Relaxed structures from a DFT study of interstitial Mo at the 90° Shockley partial in Si (Fd-3m)

They can include metastable forms and reference structures, such as a clean host or a free molecule. Learned potentials proposed many of the starting structures, and made any amorphous part.

The defect in the dipole's cell (MoSi576, charge +1, net moment 1 μB), relaxed in r2SCAN:
577
Lattice="18.8602 -18.9094 0.0129 21.0645 18.9094 -0.0214 0 0 15.3992" pbc="T T T"
Si 19.642 -16.151 0.018
Si 21.83 -15.349 0.019
Si 21.739 -12.992 0.014
Si 17.299 -12.199 0.018
Si 23.924 -12.162 0.013
Si 10.545 -9.834 0.024
Si 17.263 -9.835 0.012
Si 23.898 -9.821 0.009
Si 19.489 -9.051 0.012
Si 19.518 -6.691 0.012
Si 26.126 -6.7 0
Si 8.258 -5.876 0.008
Si 15.072 -5.893 0.006
Si 21.747 -5.903 0.008
Si 28.339 -5.935 0.023
Si 28.381 -3.589 0.029
Si 15.169 -3.527 0.005
Si 21.85 -3.544 0.009
Si 3.68 -2.758 0.02
Si 17.443 -2.755 0.005
Si 24.085 -2.757 0
Si 17.739 -0.406 0.013
Si 1.083 0.395 0.029
Si 19.977 0.397 -0.005
Si 20.258 2.747 0.005
Si 7.34 2.791 0.001
Si 13.744 2.895 0.016
Si 29.339 3.375 0.002
Si 22.508 3.542 0.003
Si 36.231 3.544 0.001
Si 15.954 3.606 0.007
Si 16.015 5.941 0.009
Si 22.614 5.9 0.005
Si 18.226 6.71 0.003
Si 24.858 6.678 0.009
Si 24.893 9.045 0.005
Si 11.643 9.062 -0.009
Si 18.248 9.056 0.004
Si 13.849 9.825 0.025
Si 20.456 9.848 -0.002
Si 27.126 9.831 0.016
Si 20.422 12.204 -0.004
Si 27.103 12.208 0.002
Si 16.02 12.94 -0.01
Si 22.63 12.994 -0.005
Si 22.537 15.353 -0.008
Si 18.105 16.131 -0.011
Si 3.349 -0.398 0.081
Si 7.63 0.429 0.071
Si 13.827 12.158 0.058
Si 30.59 -2.845 0.161
Si 13.349 0.614 0.263
Si 31.133 -0.594 0.668
Si 11.136 0.618 1.254
Si 33.336 -0.597 1.666
Si 11.721 -3.418 1.806
Si 10.579 2.869 1.76
Si 16.326 -16.15 1.94
Si 18.526 -15.347 1.943
Si 18.426 -12.991 1.94
Si 25.025 -12.959 1.923
Si 20.632 -12.199 1.937
Si 13.888 -9.851 1.932
Si 20.597 -9.843 1.934
Si 27.187 -9.82 1.907
Si 16.136 -9.063 1.941
Si 29.405 -9.096 1.927
Si 9.431 -9.014 1.943
Si 22.805 -9.045 1.935
Si 29.401 -6.776 1.933
Si 16.165 -6.685 1.942
Si 22.83 -6.696 1.933
Si 9.435 -6.617 1.931
Si 18.413 -5.908 1.938
Si 25.045 -5.918 1.926
Si 11.69 -5.816 1.87
Si 25.129 -3.568 1.928
Si 4.834 -3.533 1.949
Si 18.516 -3.544 1.941
Si 33.749 -2.889 1.927
Si 20.768 -2.754 1.93
Si 14.058 -2.698 1.909
Si 27.58 -0.451 1.884
Si 21.044 -0.402 1.913
Si 23.316 0.386 1.863
Si 37.711 0.399 1.913
Si 23.613 2.735 1.915
Si 4.076 2.76 1.934
Si 16.967 2.756 1.937
Si 32.724 3.301 1.91
Si 19.193 3.546 1.933
Si 25.905 3.485 1.908
Si 6.227 3.608 1.905
Si 12.713 3.73 1.921
Si 32.774 5.844 1.913
Si 19.295 5.9 1.929
Si 25.983 5.854 1.919
Si 12.735 6.037 1.931
Si 14.95 6.739 1.935
Si 21.519 6.697 1.928
Si 8.343 6.767 1.862
Si 28.28 9.043 1.936
Si 14.954 9.066 1.945
Si 21.554 9.056 1.926
Si 17.153 9.847 1.929
Si 23.779 9.846 1.925
Si 17.118 12.189 1.927
Si 23.755 12.211 1.923
Si 19.309 12.987 1.922
Si 25.978 13.01 1.927
Si 19.212 15.338 1.914
Si 21.397 16.141 1.915
Si 21.083 18.5 1.925
Si 13.945 -12.25 1.952
Si 31.593 -6.009 2.019
Si 27.345 -2.806 1.958
Si 7.057 -2.704 1.957
Si 14.53 -0.371 2.01
Si 4.479 0.414 2.001
Si 16.748 0.402 1.961
Si 30.433 2.532 1.964
Mo 30.487 5.017 1.965
Si 28.226 6.652 1.993
Si 31.575 -3.682 2.088
Si 6.792 -0.337 2.107
Si 29.768 0.281 2.361
Si 11.234 -0.339 3.462
Si 34.258 0.337 3.677
Si 9.469 3.684 3.695
Si 26.089 -9.073 3.84
Si 12.793 -6.624 3.826
Si 24.073 -2.76 3.849
Si 10.66 -2.645 3.755
Si 24.292 -0.404 3.825
Si 36.569 -0.419 3.784
Si 1.104 0.403 3.845
Si 26.512 0.371 3.781
Si 33.986 2.707 3.828
Si 13.686 2.784 3.828
Si 22.523 3.538 3.843
Si 36.214 3.526 3.835
Si 22.626 5.902 3.846
Si 9.45 6.008 3.764
Si 24.872 6.684 3.84
Si 24.911 9.059 3.843
Si 20.413 12.193 3.847
Si 27.147 12.256 3.847
Si 22.62 12.984 3.846
Si 22.52 15.341 3.84
Si 18.109 16.143 3.838
Si 19.648 -16.148 3.868
Si 21.833 -15.343 3.87
Si 15.082 -13.02 3.881
Si 21.735 -12.993 3.863
Si 17.3 -12.211 3.865
Si 23.927 -12.195 3.858
Si 23.889 -9.853 3.856
Si 10.541 -9.842 3.858
Si 17.264 -9.847 3.862
Si 19.489 -9.06 3.859
Si 12.777 -9.024 3.852
Si 19.521 -6.7 3.858
Si 26.091 -6.745 3.851
Si 28.306 -6.045 3.855
Si 15.056 -5.867 3.865
Si 21.745 -5.905 3.856
Si 8.321 -5.796 3.867
Si 28.326 -3.738 3.867
Si 21.847 -3.55 3.852
Si 34.818 -3.612 3.877
Si 15.128 -3.49 3.87
Si 8.31 -3.382 3.855
Si 3.655 -2.767 3.865
Si 17.421 -2.742 3.867
Si 3.336 -0.406 3.87
Si 17.723 -0.393 3.922
Si 13.431 0.427 3.901
Si 19.995 0.395 3.872
Si 20.271 2.747 3.854
Si 26.997 2.707 3.854
Si 7.295 2.893 3.856
Si 15.902 3.554 3.857
Si 15.992 5.906 3.859
Si 18.208 6.688 3.853
Si 31.595 6.678 3.895
Si 11.642 6.773 3.852
Si 18.237 9.038 3.85
Si 11.638 9.092 3.859
Si 13.856 9.816 3.877
Si 20.445 9.838 3.851
Si 27.149 9.861 3.853
Si 13.841 12.139 3.908
Si 16.019 12.955 3.861
Si 30.464 -2.885 4.029
Si 29.335 3.445 3.966
Si 29.319 5.88 3.991
Si 7.704 0.603 4.124
Si 29.899 -0.644 4.564
Si 9.907 0.608 5.124
Si 27.681 -0.623 5.531
Si 10.446 2.852 5.628
Si 11.71 -3.431 5.74
Si 33.418 -0.434 5.711
Si 37.699 0.391 5.704
Si 8.357 6.747 5.715
Si 21.105 18.508 5.742
Si 16.302 -16.16 5.787
Si 18.509 -15.358 5.791
Si 18.418 -13 5.794
Si 25.023 -12.945 5.797
Si 13.943 -12.204 5.79
Si 20.625 -12.208 5.79
Si 20.587 -9.853 5.787
Si 13.915 -9.829 5.773
Si 27.194 -9.83 5.76
Si 22.794 -9.062 5.78
Si 29.399 -9.068 5.795
Si 9.43 -9.038 5.795
Si 16.151 -9.046 5.783
Si 16.18 -6.679 5.779
Si 22.814 -6.716 5.782
Si 29.397 -6.745 5.803
Si 9.433 -6.637 5.788
Si 31.603 -6.008 5.845
Si 18.425 -5.906 5.782
Si 25.025 -5.948 5.776
Si 11.681 -5.828 5.765
Si 4.819 -3.551 5.78
Si 25.082 -3.614 5.779
Si 18.53 -3.547 5.78
Si 27.291 -2.905 5.771
Si 20.78 -2.753 5.78
Si 33.706 -2.798 5.782
Si 7.027 -2.707 5.772
Si 14.018 -2.694 5.819
Si 21.061 -0.404 5.79
Si 4.318 0.408 5.822
Si 16.589 0.408 5.845
Si 23.299 0.399 5.773
Si 16.954 2.75 5.784
Si 23.602 2.747 5.774
Si 4.08 2.772 5.783
Si 19.19 3.538 5.776
Si 25.881 3.517 5.773
Si 32.866 3.504 5.783
Si 6.236 3.629 5.8
Si 12.659 3.584 5.754
Si 12.703 5.929 5.762
Si 19.295 5.897 5.776
Si 25.948 5.881 5.78
Si 32.792 5.871 5.778
Si 14.915 6.696 5.784
Si 21.522 6.688 5.773
Si 14.936 9.035 5.799
Si 21.555 9.048 5.772
Si 28.259 9.063 5.788
Si 17.144 9.816 5.776
Si 23.781 9.833 5.771
Si 17.121 12.157 5.771
Si 23.751 12.198 5.768
Si 19.305 12.986 5.771
Si 25.971 12.993 5.771
Si 19.216 15.342 5.765
Si 21.404 16.145 5.766
Si 31.583 -3.686 5.9
Si 6.526 -0.372 5.884
Si 14.266 -0.332 5.947
Si 30.647 2.683 5.865
Si 28.189 6.677 5.881
Si 31.237 0.37 6.175
Si 9.814 -0.372 7.309
Si 26.77 0.325 7.543
Si 10.408 -2.68 7.597
Si 24.448 -0.414 7.641
Si 34.52 0.367 7.6
Si 9.465 3.676 7.588
Si 9.441 5.998 7.642
Si 19.642 -16.151 7.717
Si 21.83 -15.348 7.719
Si 15.075 -12.998 7.718
Si 21.74 -12.991 7.715
Si 17.295 -12.201 7.718
Si 23.924 -12.162 7.713
Si 10.552 -9.863 7.717
Si 17.263 -9.836 7.714
Si 23.898 -9.82 7.709
Si 19.488 -9.052 7.712
Si 12.787 -9.049 7.7
Si 26.106 -9.04 7.686
Si 12.815 -6.664 7.676
Si 19.519 -6.692 7.712
Si 26.127 -6.7 7.7
Si 8.259 -5.88 7.713
Si 15.071 -5.894 7.706
Si 21.746 -5.903 7.709
Si 28.339 -5.935 7.723
Si 28.384 -3.589 7.73
Si 34.809 -3.636 7.683
Si 8.185 -3.506 7.699
Si 15.168 -3.528 7.705
Si 21.85 -3.544 7.709
Si 3.68 -2.758 7.72
Si 17.442 -2.756 7.705
Si 24.085 -2.756 7.702
Si 17.738 -0.406 7.713
Si 36.728 -0.415 7.662
Si 1.083 0.395 7.729
Si 19.977 0.397 7.695
Si 20.261 2.746 7.703
Si 27.025 2.686 7.662
Si 34.022 2.702 7.71
Si 7.34 2.791 7.701
Si 13.744 2.895 7.716
Si 29.332 3.421 7.73
Si 22.513 3.541 7.702
Si 36.229 3.547 7.703
Si 15.954 3.606 7.706
Si 29.376 5.816 7.743
Si 16.015 5.941 7.709
Si 22.612 5.899 7.705
Si 31.615 6.646 7.7
Si 11.646 6.739 7.683
Si 18.226 6.71 7.702
Si 24.854 6.677 7.714
Si 24.891 9.044 7.702
Si 11.643 9.061 7.691
Si 18.248 9.056 7.704
Si 13.849 9.823 7.725
Si 20.456 9.848 7.698
Si 27.125 9.83 7.72
Si 20.422 12.203 7.695
Si 27.104 12.207 7.702
Si 16.021 12.938 7.688
Si 22.63 12.994 7.694
Si 22.537 15.353 7.692
Si 18.106 16.131 7.688
Si 3.349 -0.399 7.781
Si 7.63 0.429 7.772
Si 13.828 12.155 7.759
Si 30.597 -2.856 7.854
Si 13.349 0.613 7.963
Si 31.139 -0.612 8.36
Si 11.136 0.617 8.954
Si 33.342 -0.609 9.359
Si 11.72 -3.422 9.506
Si 10.578 2.868 9.46
Si 16.329 -16.149 9.639
Si 18.528 -15.345 9.643
Si 18.425 -12.989 9.639
Si 25.024 -12.96 9.623
Si 13.9 -12.254 9.64
Si 20.632 -12.198 9.637
Si 13.895 -9.862 9.631
Si 20.597 -9.842 9.633
Si 27.186 -9.82 9.607
Si 16.134 -9.061 9.64
Si 29.404 -9.097 9.626
Si 9.433 -9.04 9.644
Si 22.806 -9.043 9.635
Si 29.4 -6.778 9.633
Si 16.167 -6.685 9.642
Si 22.834 -6.693 9.632
Si 9.436 -6.635 9.631
Si 18.414 -5.907 9.638
Si 25.049 -5.912 9.626
Si 11.688 -5.821 9.57
Si 25.139 -3.56 9.628
Si 4.834 -3.534 9.649
Si 18.517 -3.543 9.64
Si 33.749 -2.899 9.626
Si 20.768 -2.753 9.631
Si 14.057 -2.7 9.608
Si 21.044 -0.401 9.613
Si 27.611 -0.434 9.585
Si 23.315 0.387 9.564
Si 37.711 0.4 9.613
Si 23.62 2.736 9.616
Si 4.076 2.76 9.633
Si 16.968 2.756 9.636
Si 32.735 3.383 9.622
Si 19.195 3.545 9.631
Si 25.914 3.485 9.612
Si 6.227 3.608 9.605
Si 12.712 3.73 9.621
Si 32.727 5.798 9.621
Si 19.294 5.9 9.629
Si 25.988 5.861 9.622
Si 12.735 6.037 9.631
Si 14.95 6.739 9.635
Si 21.518 6.696 9.628
Si 8.342 6.767 9.562
Si 28.271 9.027 9.639
Si 14.954 9.067 9.647
Si 21.555 9.056 9.626
Si 17.153 9.846 9.628
Si 23.779 9.845 9.626
Si 17.118 12.188 9.626
Si 23.755 12.21 9.623
Si 19.309 12.986 9.622
Si 25.978 13.008 9.627
Si 19.212 15.336 9.614
Si 21.397 16.141 9.615
Si 21.082 18.5 9.625
Si 31.592 -6.013 9.72
Si 27.356 -2.791 9.657
Si 7.057 -2.704 9.656
Si 14.53 -0.372 9.709
Si 4.479 0.414 9.7
Si 16.747 0.402 9.661
Si 30.388 2.637 9.716
Si 28.248 6.627 9.671
Si 31.575 -3.688 9.787
Si 6.792 -0.338 9.807
Si 29.809 0.332 10.02
Si 11.234 -0.34 11.162
Si 34.254 0.33 11.375
Si 9.469 3.684 11.395
Si 26.089 -9.071 11.539
Si 12.778 -9.029 11.546
Si 26.092 -6.744 11.55
Si 12.793 -6.629 11.525
Si 24.073 -2.763 11.547
Si 10.659 -2.647 11.454
Si 24.292 -0.409 11.523
Si 36.567 -0.421 11.482
Si 1.103 0.403 11.545
Si 26.511 0.364 11.475
Si 33.996 2.697 11.513
Si 13.686 2.783 11.527
Si 22.524 3.537 11.542
Si 36.216 3.53 11.531
Si 22.625 5.901 11.546
Si 9.45 6.008 11.464
Si 24.87 6.683 11.539
Si 24.909 9.058 11.545
Si 20.413 12.193 11.547
Si 27.147 12.254 11.547
Si 22.62 12.984 11.546
Si 22.519 15.34 11.54
Si 18.109 16.142 11.537
Si 19.649 -16.147 11.568
Si 21.834 -15.342 11.57
Si 15.069 -13.013 11.558
Si 21.734 -12.992 11.562
Si 17.291 -12.213 11.562
Si 23.926 -12.195 11.558
Si 10.551 -9.87 11.565
Si 23.89 -9.852 11.556
Si 17.263 -9.849 11.559
Si 19.488 -9.061 11.558
Si 19.521 -6.701 11.557
Si 28.307 -6.043 11.554
Si 15.055 -5.868 11.564
Si 21.745 -5.906 11.556
Si 8.322 -5.8 11.562
Si 28.329 -3.737 11.563
Si 21.847 -3.551 11.551
Si 34.818 -3.616 11.576
Si 15.127 -3.491 11.57
Si 8.311 -3.385 11.553
Si 3.655 -2.767 11.564
Si 17.421 -2.742 11.566
Si 3.335 -0.406 11.57
Si 17.722 -0.393 11.622
Si 13.431 0.426 11.601
Si 19.994 0.395 11.572
Si 20.272 2.747 11.554
Si 26.986 2.691 11.572
Si 7.295 2.893 11.556
Si 15.903 3.554 11.556
Si 29.367 5.808 11.617
Si 15.992 5.906 11.559
Si 31.612 6.635 11.556
Si 18.207 6.688 11.553
Si 11.643 6.773 11.552
Si 18.237 9.038 11.55
Si 11.638 9.092 11.559
Si 13.855 9.818 11.579
Si 20.445 9.837 11.551
Si 27.148 9.86 11.553
Si 13.839 12.142 11.611
Si 16.02 12.952 11.56
Si 30.464 -2.876 11.722
Si 29.323 3.411 11.664
Si 7.704 0.604 11.823
Si 29.908 -0.626 12.227
Si 9.907 0.608 12.823
Si 27.694 -0.62 13.22
Si 10.446 2.852 13.327
Si 11.71 -3.431 13.439
Si 33.418 -0.44 13.41
Si 37.697 0.391 13.403
Si 8.357 6.748 13.414
Si 21.103 18.508 13.442
Si 16.303 -16.159 13.481
Si 18.51 -15.358 13.491
Si 18.414 -13 13.489
Si 25.023 -12.945 13.496
Si 13.943 -12.206 13.482
Si 20.623 -12.208 13.489
Si 20.587 -9.853 13.486
Si 13.915 -9.83 13.47
Si 27.194 -9.829 13.46
Si 22.795 -9.061 13.48
Si 29.4 -9.066 13.494
Si 9.43 -9.039 13.486
Si 16.15 -9.047 13.482
Si 16.18 -6.68 13.478
Si 22.815 -6.715 13.482
Si 29.397 -6.744 13.502
Si 9.434 -6.638 13.484
Si 31.6 -5.998 13.546
Si 18.425 -5.906 13.481
Si 25.026 -5.946 13.475
Si 11.682 -5.829 13.463
Si 4.819 -3.551 13.48
Si 25.086 -3.611 13.477
Si 18.531 -3.547 13.479
Si 27.296 -2.901 13.467
Si 20.781 -2.753 13.478
Si 33.706 -2.801 13.48
Si 7.027 -2.706 13.469
Si 14.018 -2.694 13.518
Si 21.062 -0.404 13.49
Si 4.318 0.407 13.521
Si 16.589 0.408 13.545
Si 23.301 0.399 13.471
Si 16.954 2.75 13.484
Si 23.597 2.747 13.478
Si 4.08 2.772 13.482
Si 19.189 3.539 13.475
Si 25.873 3.519 13.475
Si 32.867 3.5 13.464
Si 6.236 3.63 13.5
Si 12.659 3.584 13.454
Si 12.703 5.929 13.462
Si 19.295 5.897 13.476
Si 25.953 5.883 13.479
Si 32.793 5.866 13.468
Si 14.915 6.696 13.484
Si 21.522 6.688 13.473
Si 28.202 6.672 13.485
Si 14.936 9.036 13.499
Si 21.555 9.048 13.473
Si 28.26 9.061 13.49
Si 17.144 9.816 13.476
Si 23.781 9.833 13.472
Si 17.12 12.158 13.472
Si 23.751 12.198 13.468
Si 19.305 12.986 13.47
Si 25.971 12.994 13.47
Si 19.216 15.343 13.465
Si 21.404 16.145 13.466
Si 31.576 -3.674 13.6
Si 6.527 -0.372 13.582
Si 14.266 -0.333 13.647
Si 30.654 2.666 13.557
Si 31.235 0.36 13.867
Si 9.814 -0.371 15.008
Si 26.775 0.326 15.234
Si 10.409 -2.678 15.296
Si 24.45 -0.414 15.339
Si 34.516 0.367 15.3
Si 9.465 3.676 15.287
Si 9.442 5.998 15.341
Si 15.08 -13.003 15.404
Si 12.788 -9.046 15.396
Si 26.106 -9.04 15.385
Si 12.816 -6.66 15.375
Si 34.808 -3.634 15.384
Si 8.185 -3.504 15.397
Si 36.726 -0.413 15.362
Si 27.017 2.691 15.368
Si 34.021 2.709 15.387
Si 29.351 5.84 15.37
Si 11.646 6.74 15.382
Si 31.628 6.689 15.368
